Relaxed structures: Pm-3m FeRh(100) on Pm-3m Mg3NF3(100)

2 cells of FeRh(100) on 1 of Mg3NF3(100), with [01-1] along [010]; the film is strained by −0.9% and −0.9% in the plane and +1.0% along its normal. The learned potential PET-MAD placed the film on the substrate, for up to three pairs of terminations. DFT then relaxed up to 6 Å on each side of the interface, with the rest of the substrate held and the rest of the film rigid, and the same atoms of each slab alone.

The interface (15 F, 8 Fe, 15 Mg, 5 N and 8 Rh atoms), relaxed in r2SCAN+rVV10:
51
Lattice="4.1812 0 0 0 4.1812 0 0 0 44.8" pbc="T T F"
F 4.176 2.088 6.697
F 2.084 4.179 6.697
Mg 2.087 2.087 6.766
N 2.087 2.088 8.819
Mg 4.178 2.087 8.794
Mg 2.085 4.179 8.792
F 4.178 4.179 8.831
Mg 2.089 2.089 10.91
F 4.179 2.089 10.911
F 2.087 4.18 10.911
F 0 0 13.007
Mg 2.091 0 13.007
Mg 0 2.091 13.007
N 2.091 2.091 13.007
F 2.091 0 15.097
F 0 2.091 15.097
Mg 2.091 2.091 15.097
F 0 0 17.188
Mg 2.091 0 17.188
Mg 0 2.091 17.188
N 2.091 2.091 17.188
F 2.091 0 19.278
F 0 2.091 19.278
Mg 2.091 2.091 19.278
N 2.088 2.09 21.378
Mg 4.179 2.09 21.382
Mg 2.088 4.181 21.383
F 4.178 4.18 21.375
Mg 2.086 2.089 23.467
F 4.177 2.091 23.489
F 2.082 4.18 23.489
F 4.16 4.179 25.393
N 2.094 2.09 25.572
Mg 4.172 2.091 25.624
Mg 2.081 4.179 25.633
Fe 1.945 2.071 27.581
Fe 0.151 0.029 27.84
Rh 4.131 2.099 29.229
Rh 2.114 4.178 29.232
Fe 0.027 0.006 30.736
Fe 2.081 2.091 30.727
Rh 2.107 0.002 32.24
Rh 0.004 2.095 32.236
Fe 0.003 0.002 33.763
Fe 2.094 2.092 33.763
Rh 2.094 0.002 35.27
Rh 0.003 2.092 35.27
Fe 0.003 0.002 36.778
Fe 2.094 2.092 36.778
Rh 2.094 0.002 38.285
Rh 0.003 2.092 38.285

The strained slab of Pm-3m FeRh(100) alone (8 Fe and 8 Rh atoms), relaxed in r2SCAN+rVV10:
16
Lattice="4.1812 0 0 0 4.1812 0 0 0 24" pbc="T T F"
Fe 0.006 0.001 6.756
Fe 2.097 2.092 6.756
Rh 2.096 0.001 8.198
Rh 0.006 2.092 8.198
Fe 0.006 0.001 9.734
Fe 2.096 2.092 9.734
Rh 2.095 0.002 11.231
Rh 0.005 2.092 11.231
Fe 0.004 0.002 12.754
Fe 2.095 2.092 12.754
Rh 2.095 0.002 14.261
Rh 0.004 2.092 14.261
Fe 0.004 0.002 15.769
Fe 2.095 2.092 15.769
Rh 2.095 0.002 17.276
Rh 0.004 2.092 17.276

The interface (15 F, 8 Fe, 15 Mg, 5 N and 8 Rh atoms), relaxed in r2SCAN+rVV10:
51
Lattice="4.1812 0 0 0 4.1812 0 0 0 44.8" pbc="T T F"
F 4.176 2.088 6.619
F 2.084 4.179 6.618
Mg 2.087 2.087 6.687
N 2.087 2.088 8.741
Mg 4.178 2.087 8.715
Mg 2.085 4.179 8.713
F 4.178 4.179 8.752
Mg 2.089 2.089 10.832
F 4.179 2.089 10.832
F 2.087 4.18 10.833
F 0 0 12.928
Mg 2.091 0 12.928
Mg 0 2.091 12.928
N 2.091 2.091 12.928
F 2.091 0 15.018
F 0 2.091 15.018
Mg 2.091 2.091 15.018
F 0 0 17.109
Mg 2.091 0 17.109
Mg 0 2.091 17.109
N 2.091 2.091 17.109
F 2.091 0 19.2
F 0 2.091 19.2
Mg 2.091 2.091 19.2
F 0 0 21.299
Mg 2.091 0 21.302
Mg 0 2.091 21.302
N 2.091 2.091 21.298
F 2.091 0 23.405
F 0.001 2.091 23.405
Mg 2.091 2.091 23.386
F 0.001 0 25.29
Mg 2.092 0 25.549
N 2.092 2.091 25.468
Mg 0.001 2.091 25.55
Rh 2.094 2.092 27.652
Rh 0.004 0.001 27.758
Fe 2.095 0.001 29.067
Fe 0.003 2.092 29.067
Rh 0.004 0.001 30.638
Rh 2.094 2.092 30.621
Fe 2.095 0.001 32.112
Fe 0.004 2.092 32.112
Rh 0.004 0.001 33.64
Rh 2.095 2.092 33.64
Fe 2.095 0.001 35.147
Fe 0.004 2.092 35.147
Rh 0.004 0.001 36.655
Rh 2.095 2.092 36.655
Fe 2.095 0.001 38.162
Fe 0.004 2.092 38.162

The strained slab of Pm-3m FeRh(100) alone (8 Fe and 8 Rh atoms), relaxed in r2SCAN+rVV10:
16
Lattice="4.1812 0 0 0 4.1812 0 0 0 24" pbc="T T F"
Rh 0.009 0.003 6.846
Rh 2.099 2.093 6.846
Fe 2.099 0.003 8.164
Fe 0.009 2.093 8.164
Rh 0.009 0.003 9.751
Rh 2.099 2.093 9.751
Fe 2.099 0.003 11.223
Fe 0.009 2.093 11.223
Rh 0.009 0.003 12.754
Rh 2.099 2.093 12.754
Fe 2.099 0.003 14.261
Fe 0.009 2.093 14.261
Rh 0.009 0.003 15.769
Rh 2.099 2.093 15.769
Fe 2.099 0.003 17.276
Fe 0.009 2.093 17.276

The interface (15 F, 8 Fe, 15 Mg, 5 N and 8 Rh atoms), relaxed in r2SCAN+rVV10:
51
Lattice="4.1812 0 0 0 4.1812 0 0 0 46.08" pbc="T T F"
F 4.177 4.178 7.136
Mg 4.176 2.087 7.346
Mg 2.086 4.178 7.347
N 2.085 2.088 7.385
Mg 2.087 2.088 9.477
F 4.178 2.087 9.483
F 2.086 4.179 9.484
F 0 0 11.59
N 2.09 2.09 11.585
Mg 4.18 2.089 11.579
Mg 2.091 4.18 11.577
F 2.091 0 13.68
F 0 2.091 13.68
Mg 2.091 2.091 13.68
F 0 0 15.771
Mg 2.091 0 15.771
Mg 0 2.091 15.771
N 2.091 2.091 15.771
F 2.091 0 17.861
F 0 2.091 17.861
Mg 2.091 2.091 17.861
F 0 0 19.952
Mg 2.091 0 19.952
Mg 0 2.091 19.952
N 2.091 2.091 19.952
F 2.091 0 22.054
F 0 2.091 22.054
Mg 2.091 2.091 22.054
F 0 0 24.141
Mg 2.091 0 24.154
Mg 0 2.091 24.154
N 2.091 2.091 24.16
F 2.082 0.007 26.244
F 0.006 2.079 26.244
Mg 2.088 2.088 26.256
Fe 4.086 2.214 28.486
Fe 2.204 4.074 28.485
Rh 0.027 0.029 29.967
Rh 2.074 2.07 29.951
Fe 4.174 2.109 31.473
Fe 2.109 4.172 31.473
Rh 0.01 0.01 32.979
Rh 2.091 2.09 32.974
Fe 2.096 0.005 34.497
Fe 0.005 2.095 34.497
Rh 0.005 0.005 36.005
Rh 2.096 2.095 36.005
Fe 2.096 0.005 37.512
Fe 0.005 2.095 37.512
Rh 0.005 0.005 39.02
Rh 2.096 2.095 39.02
